Relaxed structures from a DFT study of Ti on Si's site at the Si core of the Frank partial of vacancy type in SiC (P63mc)

They can include metastable forms and reference structures, such as a clean host or a free molecule. Learned potentials proposed many of the starting structures, and made any amorphous part.

The defect in the perfect supercell (C384Si383Ti, charge -1, net moment 1 μB), relaxed in r2SCAN:
768
Lattice="15.992 -20.1532 0 15.992 20.1532 0 0 0 12.3107" pbc="T T T"
C 15.981 -18.182 0
Si 17.749 -17.642 -0.001
C 17.775 -15.734 0
Si 15.987 -15.129 0
C 10.659 -13.226 0
C 15.991 -13.229 0
C 21.323 -13.228 0
Si 14.215 -12.598 0
Si 19.545 -12.598 0
C 8.884 -10.702 0
C 14.215 -10.701 0
C 19.546 -10.701 0
Si 10.661 -10.077 0
Si 15.992 -10.079 0
Si 21.322 -10.079 0
C 10.662 -8.189 0
C 15.992 -8.189 0
C 21.322 -8.189 0
Si 7.109 -7.559 0
Si 12.439 -7.559 0
Si 17.769 -7.559 0
Si 23.099 -7.558 0
C 7.112 -5.665 0
C 12.44 -5.664 0
C 17.769 -5.664 0
C 23.098 -5.664 0
Si 5.335 -5.04 0
Si 10.663 -5.04 0
Si 15.993 -5.04 0
Si 21.322 -5.04 0
Si 26.653 -5.037 0
C 5.339 -3.154 0
C 10.666 -3.151 0
C 15.993 -3.151 0
C 21.32 -3.151 0
C 26.649 -3.149 0
Si 3.558 -2.522 0
Si 8.888 -2.52 0
Si 14.216 -2.52 0
Si 19.545 -2.52 0
Si 24.874 -2.518 0
C 29.996 -0.682 -0.001
C 3.564 -0.628 0
C 8.892 -0.625 0
C 14.217 -0.625 0
C 19.543 -0.625 0
C 24.864 -0.625 0
Si 5.335 -0.004 0
Si 10.665 -0.002 0
Si 15.992 -0.001 0
Si 21.32 -0.001 0
Si 26.643 -0.003 0
C 5.335 1.887 0
C 10.665 1.887 0
C 15.992 1.888 0
C 21.32 1.888 0
C 26.648 1.888 0
Si 7.108 2.517 0
Si 12.44 2.519 0
Si 17.769 2.519 0
Si 23.098 2.518 0
Si 28.431 2.518 0
C 7.11 4.413 0
C 12.44 4.413 0
C 17.768 4.413 0
C 23.098 4.413 0
C 28.428 4.417 0
Si 5.33 5.035 0
Si 10.662 5.037 0
Si 15.992 5.038 0
Si 21.322 5.037 0
Si 26.654 5.036 0
C 10.662 6.926 0
C 15.992 6.926 0
C 21.322 6.926 0
Si 8.884 7.556 0
Si 14.215 7.558 0
Si 19.546 7.557 0
Si 24.876 7.557 0
C 8.884 9.451 0
C 14.215 9.452 0
C 19.546 9.451 0
Si 10.661 10.076 0
Si 15.992 10.077 0
Si 21.323 10.075 0
C 10.66 11.963 0
C 15.992 11.964 0
C 21.325 11.961 0
Si 12.437 12.596 0
Si 17.767 12.6 0
C 12.435 14.487 0
C 17.767 14.495 0
Si 15.991 15.14 0
C 15.993 17.047 0
Si 14.175 17.633 0
Ti 15.94 20.011 0.003
Si 15.11 -17.635 1.53
Si 13.325 -15.114 1.542
Si 18.656 -15.118 1.536
C 13.322 -13.222 1.539
C 18.658 -13.226 1.54
Si 11.549 -12.595 1.538
Si 16.879 -12.599 1.538
C 11.548 -10.7 1.538
C 16.881 -10.701 1.538
C 22.211 -10.702 1.539
Si 7.996 -10.078 1.539
Si 13.327 -10.079 1.538
Si 18.657 -10.08 1.539
C 7.997 -8.19 1.539
C 13.327 -8.189 1.539
C 18.657 -8.189 1.539
C 23.987 -8.19 1.539
Si 9.774 -7.558 1.539
Si 15.104 -7.559 1.539
Si 20.434 -7.559 1.539
Si 25.764 -7.558 1.539
C 9.776 -5.664 1.539
C 15.105 -5.664 1.539
C 20.434 -5.664 1.539
C 25.763 -5.664 1.539
Si 7.999 -5.04 1.539
Si 13.328 -5.04 1.539
Si 18.657 -5.04 1.539
Si 23.987 -5.039 1.539
C 2.684 -3.168 1.541
C 8.002 -3.152 1.539
C 13.329 -3.151 1.539
C 18.657 -3.151 1.538
C 23.984 -3.151 1.539
C 29.307 -3.164 1.547
Si 6.224 -2.52 1.539
Si 11.552 -2.52 1.539
Si 16.881 -2.52 1.538
Si 22.209 -2.52 1.539
Si 27.535 -2.516 1.543
C 6.23 -0.626 1.539
C 11.554 -0.625 1.538
C 16.88 -0.625 1.538
C 22.204 -0.625 1.539
Si 8.001 -0.002 1.538
Si 13.329 -0.001 1.538
Si 18.656 -0.001 1.538
Si 23.982 -0.001 1.54
Si 29.28 -0.001 1.549
C 2.67 1.887 1.54
C 8.001 1.887 1.539
C 13.329 1.887 1.538
C 18.656 1.888 1.539
C 23.984 1.888 1.539
C 29.31 1.892 1.543
Si 4.441 2.516 1.538
Si 9.775 2.518 1.539
Si 15.104 2.519 1.538
Si 20.433 2.519 1.539
Si 25.764 2.518 1.539
C 4.445 4.414 1.539
C 9.775 4.413 1.539
C 15.104 4.413 1.539
C 20.433 4.414 1.539
C 25.762 4.414 1.539
Si 7.996 5.036 1.538
Si 13.327 5.037 1.539
Si 18.657 5.038 1.539
Si 23.988 5.037 1.539
C 7.997 6.926 1.539
C 13.327 6.926 1.538
C 18.657 6.926 1.539
C 23.987 6.926 1.539
Si 6.218 7.555 1.539
Si 11.55 7.557 1.539
Si 16.88 7.558 1.538
Si 22.211 7.557 1.539
C 11.55 9.451 1.538
C 16.881 9.452 1.538
C 22.211 9.451 1.539
Si 7.995 10.075 1.539
Si 13.327 10.077 1.539
Si 18.657 10.077 1.538
C 13.327 11.964 1.539
C 18.658 11.964 1.538
Si 15.104 12.6 1.537
Si 20.437 12.593 1.538
C 15.103 14.494 1.536
C 20.441 14.483 1.539
Si 13.322 15.111 1.542
Si 18.665 15.11 1.54
C 15.092 -15.727 1.551
C 27.501 -0.623 1.559
Si 2.687 -0.006 1.561
Si 16.905 17.633 1.571
C 0.991 -0.685 1.68
C 15.993 -18.265 3.08
Si 17.768 -17.639 3.074
C 17.767 -15.739 3.077
Si 15.988 -15.115 3.077
C 10.659 -13.226 3.078
C 15.993 -13.223 3.079
C 21.323 -13.228 3.078
Si 14.215 -12.597 3.077
Si 19.545 -12.598 3.078
C 8.884 -10.701 3.078
C 14.215 -10.7 3.078
C 19.546 -10.701 3.078
Si 10.662 -10.078 3.077
Si 15.992 -10.079 3.077
Si 21.322 -10.079 3.078
C 10.662 -8.189 3.078
C 15.992 -8.189 3.077
C 21.322 -8.19 3.078
Si 7.109 -7.558 3.078
Si 12.439 -7.559 3.078
Si 17.769 -7.559 3.077
Si 23.099 -7.559 3.077
C 7.112 -5.665 3.078
C 12.44 -5.664 3.078
C 17.769 -5.664 3.077
C 23.098 -5.664 3.078
Si 5.334 -5.04 3.077
Si 10.664 -5.04 3.078
Si 15.993 -5.04 3.077
Si 21.322 -5.04 3.078
Si 26.651 -5.039 3.079
C 5.341 -3.154 3.079
C 10.666 -3.151 3.078
C 15.993 -3.151 3.077
C 21.32 -3.151 3.078
C 26.646 -3.153 3.081
Si 3.564 -2.517 3.079
Si 8.889 -2.52 3.078
Si 14.217 -2.52 3.077
Si 19.544 -2.52 3.078
Si 24.872 -2.519 3.08
C 3.594 -0.626 3.094
C 8.892 -0.625 3.078
C 14.217 -0.625 3.077
C 19.542 -0.625 3.078
C 24.859 -0.625 3.084
C 30.207 -0.627 3.074
Si 0.017 -0.004 3.084
Si 5.35 -0.002 3.085
Si 10.665 -0.002 3.077
Si 15.992 -0.001 3.077
Si 21.319 -0.001 3.078
Si 26.634 0.001 3.087
C 5.338 1.888 3.078
C 10.665 1.888 3.077
C 15.992 1.888 3.077
C 21.32 1.888 3.078
C 26.645 1.89 3.081
Si 7.11 2.518 3.078
Si 12.44 2.519 3.077
Si 17.768 2.519 3.077
Si 23.098 2.519 3.078
Si 28.428 2.52 3.077
C 7.11 4.414 3.078
C 12.44 4.413 3.077
C 17.768 4.414 3.077
C 23.097 4.414 3.078
C 28.424 4.416 3.081
Si 5.33 5.035 3.077
Si 10.662 5.037 3.077
Si 15.992 5.038 3.077
Si 21.322 5.037 3.077
Si 26.652 5.037 3.079
C 10.662 6.926 3.077
C 15.992 6.926 3.077
C 21.322 6.926 3.078
Si 8.884 7.556 3.077
Si 14.215 7.557 3.077
Si 19.546 7.558 3.077
Si 24.876 7.557 3.078
C 8.884 9.451 3.077
C 14.215 9.451 3.077
C 19.546 9.452 3.077
Si 10.661 10.075 3.077
Si 15.992 10.077 3.077
Si 21.323 10.075 3.078
C 10.66 11.962 3.078
C 15.992 11.964 3.077
C 21.324 11.962 3.078
Si 12.437 12.594 3.079
Si 17.77 12.596 3.078
C 12.434 14.485 3.08
C 17.77 14.487 3.078
Si 15.99 15.112 3.081
C 15.988 16.988 3.087
Si 14.216 17.633 3.074
Si 15.105 -17.636 4.614
C 15.101 -15.738 4.618
Si 13.325 -15.117 4.617
Si 18.655 -15.12 4.615
C 13.326 -13.226 4.617
C 18.658 -13.228 4.617
Si 11.55 -12.597 4.616
Si 16.881 -12.597 4.616
C 11.55 -10.701 4.616
C 16.881 -10.7 4.617
C 22.211 -10.702 4.616
Si 7.996 -10.078 4.617
Si 13.327 -10.079 4.616
Si 18.657 -10.079 4.617
C 7.997 -8.19 4.617
C 13.327 -8.189 4.616
C 18.657 -8.189 4.616
C 23.987 -8.19 4.616
Si 9.774 -7.558 4.617
Si 15.104 -7.559 4.616
Si 20.434 -7.559 4.616
Si 25.764 -7.559 4.617
C 9.776 -5.664 4.617
C 15.105 -5.664 4.616
C 20.433 -5.664 4.616
C 25.762 -5.665 4.617
Si 7.999 -5.04 4.617
Si 13.328 -5.04 4.616
Si 18.657 -5.04 4.616
Si 23.986 -5.04 4.617
C 8.003 -3.152 4.617
C 13.33 -3.151 4.616
C 18.656 -3.151 4.616
C 23.982 -3.152 4.618
C 29.315 -3.152 4.616
C 2.668 -3.15 4.616
Si 6.226 -2.52 4.617
Si 11.553 -2.52 4.616
Si 16.88 -2.52 4.616
Si 22.208 -2.52 4.617
Si 27.54 -2.519 4.616
C 0.889 -0.625 4.636
C 6.238 -0.626 4.622
C 11.555 -0.625 4.616
C 16.879 -0.625 4.616
C 22.202 -0.625 4.618
C 27.536 -0.625 4.617
Si 2.67 -0.006 4.616
Si 8.006 -0.002 4.619
Si 13.329 -0.001 4.616
Si 18.655 -0.001 4.616
Si 23.979 -0.001 4.62
Si 29.319 -0.002 4.614
C 2.668 1.886 4.616
C 8.002 1.888 4.617
C 13.329 1.888 4.616
C 18.655 1.888 4.616
C 23.982 1.889 4.618
C 29.316 1.888 4.616
Si 4.443 2.515 4.616
Si 9.776 2.519 4.617
Si 15.104 2.519 4.616
Si 20.432 2.519 4.616
Si 25.762 2.52 4.618
C 4.443 4.412 4.616
C 9.775 4.414 4.617
C 15.104 4.413 4.616
C 20.432 4.414 4.616
C 25.76 4.415 4.617
Si 7.996 5.036 4.617
Si 13.327 5.037 4.616
Si 18.657 5.038 4.616
Si 23.986 5.037 4.617
C 7.997 6.926 4.617
C 13.327 6.925 4.616
C 18.657 6.926 4.616
C 23.986 6.926 4.617
Si 6.218 7.555 4.616
Si 11.55 7.557 4.616
Si 16.88 7.558 4.616
Si 22.211 7.557 4.617
C 11.55 9.45 4.616
C 16.88 9.451 4.616
C 22.211 9.451 4.617
Si 7.995 10.074 4.616
Si 13.326 10.075 4.617
Si 18.657 10.076 4.616
C 13.326 11.961 4.617
C 18.658 11.963 4.617
Si 15.103 12.594 4.617
Si 20.435 12.596 4.616
C 15.101 14.484 4.618
C 20.436 14.489 4.616
Si 13.325 15.114 4.617
Si 18.657 15.117 4.616
Si 16.879 17.637 4.619
C 15.99 -18.263 6.155
Si 17.769 -17.639 6.155
C 17.769 -15.741 6.155
Si 15.99 -15.119 6.155
C 10.66 -13.226 6.155
C 15.992 -13.227 6.155
C 21.323 -13.228 6.155
Si 14.216 -12.597 6.155
Si 19.545 -12.599 6.155
C 8.885 -10.702 6.155
C 14.215 -10.701 6.155
C 19.546 -10.702 6.155
Si 10.662 -10.078 6.155
Si 15.993 -10.079 6.155
Si 21.322 -10.079 6.155
C 10.662 -8.189 6.155
C 15.992 -8.189 6.155
C 21.322 -8.19 6.155
Si 7.108 -7.558 6.155
Si 12.439 -7.559 6.155
Si 17.769 -7.559 6.155
Si 23.099 -7.559 6.155
C 7.11 -5.664 6.155
C 12.441 -5.664 6.155
C 17.769 -5.664 6.155
C 23.097 -5.665 6.155
Si 5.332 -5.038 6.155
Si 10.664 -5.04 6.155
Si 15.993 -5.04 6.155
Si 21.321 -5.04 6.155
Si 26.652 -5.039 6.155
C 5.336 -3.151 6.155
C 10.667 -3.152 6.155
C 15.993 -3.151 6.155
C 21.319 -3.152 6.155
C 26.649 -3.152 6.155
Si 3.556 -2.518 6.155
Si 8.891 -2.52 6.155
Si 14.217 -2.52 6.155
Si 19.544 -2.52 6.155
Si 24.874 -2.52 6.155
C 3.563 -0.626 6.155
C 8.898 -0.625 6.155
C 14.217 -0.625 6.155
C 19.54 -0.625 6.155
C 24.87 -0.625 6.155
C 30.204 -0.625 6.155
Si 0.002 -0.001 6.155
Si 5.338 -0.003 6.155
Si 10.668 -0.001 6.155
Si 15.992 -0.001 6.155
Si 21.316 -0.001 6.155
Si 26.651 -0.001 6.155
C 5.335 1.887 6.155
C 10.666 1.888 6.155
C 15.992 1.888 6.155
C 21.318 1.888 6.155
C 26.649 1.889 6.155
Si 7.11 2.517 6.155
Si 12.441 2.519 6.155
Si 17.768 2.519 6.155
Si 23.096 2.52 6.155
Si 28.43 2.517 6.155
C 7.109 4.413 6.155
C 12.44 4.414 6.155
C 17.768 4.413 6.155
C 23.096 4.414 6.155
C 28.427 4.414 6.155
Si 5.329 5.034 6.155
Si 10.662 5.037 6.155
Si 15.992 5.038 6.155
Si 21.321 5.038 6.155
Si 26.652 5.037 6.155
C 10.662 6.925 6.155
C 15.992 6.926 6.155
C 21.321 6.926 6.155
Si 8.884 7.556 6.155
Si 14.215 7.557 6.155
Si 19.545 7.557 6.155
Si 24.876 7.557 6.155
C 14.215 9.45 6.155
C 8.884 9.451 6.155
C 19.546 9.451 6.155
Si 10.661 10.075 6.155
Si 15.992 10.075 6.155
Si 21.323 10.076 6.155
C 10.66 11.962 6.155
C 15.992 11.961 6.155
C 21.324 11.964 6.155
Si 12.438 12.595 6.155
Si 17.769 12.597 6.155
C 12.435 14.488 6.155
C 17.769 14.489 6.155
Si 15.99 15.114 6.155
C 15.99 16.998 6.155
Si 14.214 17.634 6.155
Si 15.105 -17.636 7.697
C 15.101 -15.738 7.693
Si 13.325 -15.117 7.694
Si 18.655 -15.12 7.696
C 13.326 -13.226 7.694
C 18.658 -13.228 7.694
Si 11.55 -12.597 7.694
Si 16.88 -12.597 7.694
C 11.55 -10.701 7.694
C 16.881 -10.701 7.693
C 22.211 -10.702 7.694
Si 7.996 -10.078 7.694
Si 13.327 -10.079 7.694
Si 18.657 -10.079 7.694
C 7.997 -8.19 7.694
C 13.327 -8.189 7.694
C 18.657 -8.189 7.694
C 23.987 -8.19 7.694
Si 9.774 -7.558 7.694
Si 15.104 -7.559 7.694
Si 20.434 -7.559 7.694
Si 25.764 -7.559 7.694
C 9.776 -5.664 7.694
C 15.105 -5.664 7.694
C 20.433 -5.664 7.694
C 25.762 -5.665 7.693
Si 7.999 -5.04 7.694
Si 13.328 -5.04 7.694
Si 18.657 -5.04 7.694
Si 23.986 -5.04 7.693
C 8.003 -3.152 7.693
C 13.33 -3.151 7.694
C 18.656 -3.151 7.694
C 23.982 -3.152 7.692
C 29.315 -3.152 7.694
C 2.668 -3.15 7.694
Si 6.226 -2.52 7.693
Si 11.553 -2.52 7.694
Si 16.88 -2.52 7.694
Si 22.208 -2.52 7.693
Si 27.54 -2.519 7.694
C 0.889 -0.625 7.674
C 6.238 -0.626 7.688
C 11.555 -0.625 7.695
C 16.879 -0.625 7.694
C 22.202 -0.625 7.692
C 27.536 -0.625 7.693
Si 2.67 -0.006 7.694
Si 8.006 -0.002 7.691
Si 13.329 -0.001 7.694
Si 18.655 -0.001 7.694
Si 23.979 -0.001 7.69
Si 29.319 -0.002 7.696
C 2.668 1.886 7.694
C 8.002 1.888 7.693
C 13.329 1.888 7.694
C 18.655 1.888 7.694
C 23.982 1.889 7.692
C 29.316 1.888 7.694
Si 4.443 2.515 7.695
Si 9.776 2.519 7.694
Si 15.104 2.519 7.694
Si 20.432 2.519 7.694
Si 25.762 2.52 7.693
C 4.443 4.412 7.694
C 9.775 4.414 7.694
C 15.104 4.413 7.694
C 20.432 4.414 7.694
C 25.76 4.415 7.693
Si 7.996 5.036 7.694
Si 13.327 5.037 7.694
Si 18.657 5.038 7.694
Si 23.986 5.037 7.694
C 7.997 6.926 7.694
C 13.327 6.925 7.694
C 18.657 6.926 7.694
C 23.986 6.926 7.694
Si 6.218 7.555 7.694
Si 11.55 7.557 7.694
Si 16.88 7.558 7.694
Si 22.211 7.557 7.694
C 11.55 9.45 7.694
C 16.88 9.451 7.694
C 22.211 9.451 7.693
Si 7.995 10.074 7.694
Si 13.326 10.075 7.694
Si 18.657 10.076 7.694
C 13.326 11.961 7.693
C 18.658 11.963 7.694
Si 15.102 12.594 7.693
Si 20.435 12.596 7.694
C 15.101 14.484 7.692
C 20.436 14.489 7.694
Si 13.325 15.114 7.693
Si 18.657 15.117 7.695
Si 16.879 17.637 7.692
C 15.993 -18.265 9.23
Si 17.767 -17.639 9.237
C 17.767 -15.739 9.234
Si 15.988 -15.115 9.233
C 10.659 -13.226 9.233
C 15.993 -13.224 9.231
C 21.323 -13.228 9.232
Si 14.215 -12.597 9.233
Si 19.545 -12.598 9.233
C 8.884 -10.701 9.232
C 14.215 -10.7 9.233
C 19.546 -10.701 9.232
Si 10.662 -10.078 9.233
Si 15.992 -10.079 9.233
Si 21.322 -10.079 9.233
C 10.662 -8.189 9.232
C 15.992 -8.189 9.233
C 21.322 -8.19 9.233
Si 7.109 -7.558 9.233
Si 12.439 -7.559 9.233
Si 17.769 -7.559 9.233
Si 23.099 -7.558 9.233
C 7.112 -5.665 9.232
C 12.44 -5.664 9.233
C 17.769 -5.664 9.233
C 23.098 -5.664 9.233
Si 5.334 -5.04 9.233
Si 10.664 -5.04 9.233
Si 15.993 -5.04 9.233
Si 21.322 -5.04 9.233
Si 26.651 -5.039 9.231
C 5.341 -3.154 9.231
C 10.666 -3.151 9.233
C 15.993 -3.151 9.233
C 21.32 -3.151 9.233
C 26.646 -3.153 9.229
Si 3.564 -2.517 9.232
Si 8.889 -2.52 9.233
Si 14.217 -2.52 9.233
Si 19.544 -2.52 9.233
Si 24.872 -2.519 9.23
C 3.594 -0.626 9.216
C 8.892 -0.625 9.233
C 14.217 -0.625 9.233
C 19.542 -0.625 9.233
C 24.858 -0.625 9.226
C 30.207 -0.627 9.235
Si 0.018 -0.004 9.226
Si 5.35 -0.002 9.225
Si 10.665 -0.002 9.233
Si 15.992 -0.001 9.233
Si 21.319 -0.001 9.232
Si 26.633 0.001 9.223
C 5.338 1.888 9.232
C 10.665 1.888 9.233
C 15.992 1.888 9.233
C 21.32 1.888 9.232
C 26.645 1.89 9.229
Si 7.11 2.518 9.232
Si 12.44 2.519 9.233
Si 17.768 2.519 9.233
Si 23.098 2.519 9.232
Si 28.428 2.52 9.233
C 7.11 4.414 9.232
C 12.44 4.413 9.233
C 17.768 4.414 9.233
C 23.097 4.414 9.233
C 28.424 4.416 9.23
Si 5.33 5.035 9.233
Si 10.662 5.037 9.233
Si 15.992 5.038 9.233
Si 21.322 5.037 9.233
Si 26.652 5.037 9.232
C 10.662 6.926 9.233
C 15.992 6.926 9.233
C 21.322 6.926 9.233
Si 8.884 7.556 9.233
Si 14.215 7.557 9.233
Si 19.545 7.558 9.233
Si 24.876 7.557 9.233
C 8.884 9.451 9.233
C 14.215 9.451 9.233
C 19.546 9.452 9.233
Si 10.661 10.075 9.233
Si 15.992 10.077 9.233
Si 21.323 10.075 9.232
C 10.66 11.962 9.233
C 15.992 11.964 9.234
C 21.324 11.962 9.232
Si 12.437 12.594 9.232
Si 17.769 12.596 9.232
C 12.434 14.485 9.23
C 17.77 14.487 9.232
Si 15.99 15.112 9.229
C 15.988 16.988 9.223
Si 14.216 17.633 9.236
C 0.989 -0.684 10.631
Si 2.686 -0.006 10.749
Si 16.905 17.634 10.739
Si 15.111 -17.635 10.78
C 15.092 -15.727 10.761
Si 13.325 -15.114 10.769
Si 18.656 -15.118 10.774
C 13.322 -13.222 10.771
C 18.658 -13.226 10.771
Si 11.549 -12.595 10.772
Si 16.879 -12.599 10.773
C 11.549 -10.7 10.772
C 16.881 -10.701 10.772
C 22.211 -10.702 10.771
Si 7.996 -10.078 10.771
Si 13.327 -10.079 10.772
Si 18.657 -10.08 10.772
C 7.997 -8.19 10.771
C 13.327 -8.189 10.772
C 18.657 -8.19 10.772
C 23.987 -8.19 10.772
Si 9.774 -7.558 10.771
Si 15.104 -7.559 10.772
Si 20.434 -7.559 10.772
Si 25.764 -7.558 10.772
C 9.776 -5.664 10.771
C 15.105 -5.664 10.772
C 20.434 -5.664 10.772
C 25.763 -5.664 10.771
Si 7.999 -5.04 10.771
Si 13.328 -5.04 10.772
Si 18.657 -5.04 10.772
Si 23.987 -5.039 10.771
C 2.684 -3.168 10.769
C 8.002 -3.152 10.771
C 13.329 -3.151 10.772
C 18.657 -3.151 10.772
C 23.984 -3.151 10.771
C 29.307 -3.164 10.763
Si 6.224 -2.52 10.771
Si 11.552 -2.52 10.772
Si 16.881 -2.52 10.772
Si 22.209 -2.52 10.771
Si 27.534 -2.516 10.767
C 6.23 -0.626 10.771
C 11.554 -0.625 10.772
C 16.88 -0.625 10.772
C 22.204 -0.625 10.771
C 27.5 -0.623 10.75
Si 8.001 -0.002 10.772
Si 13.329 -0.001 10.772
Si 18.656 -0.001 10.772
Si 23.982 -0.001 10.77
Si 29.279 -0.001 10.761
C 2.67 1.887 10.771
C 8.001 1.887 10.772
C 13.329 1.887 10.772
C 18.656 1.888 10.772
C 23.983 1.888 10.771
C 29.31 1.892 10.768
Si 4.441 2.516 10.772
Si 9.775 2.518 10.772
Si 15.104 2.519 10.772
Si 20.433 2.519 10.772
Si 25.764 2.518 10.771
C 4.445 4.414 10.771
C 9.775 4.413 10.772
C 15.104 4.413 10.772
C 20.433 4.414 10.772
C 25.762 4.414 10.771
Si 7.996 5.036 10.772
Si 13.327 5.037 10.772
Si 18.657 5.038 10.772
Si 23.988 5.037 10.772
C 7.997 6.926 10.772
C 13.327 6.926 10.772
C 18.657 6.926 10.772
C 23.987 6.926 10.771
Si 6.218 7.555 10.772
Si 11.55 7.557 10.772
Si 16.88 7.558 10.772
Si 22.211 7.557 10.771
C 11.55 9.451 10.772
C 16.881 9.452 10.772
C 22.211 9.451 10.771
Si 7.995 10.075 10.772
Si 13.327 10.077 10.771
Si 18.657 10.077 10.772
C 13.327 11.964 10.771
C 18.658 11.964 10.772
Si 15.104 12.6 10.774
Si 20.437 12.593 10.772
C 15.103 14.495 10.774
C 20.441 14.483 10.772
Si 13.322 15.111 10.768
Si 18.664 15.11 10.771
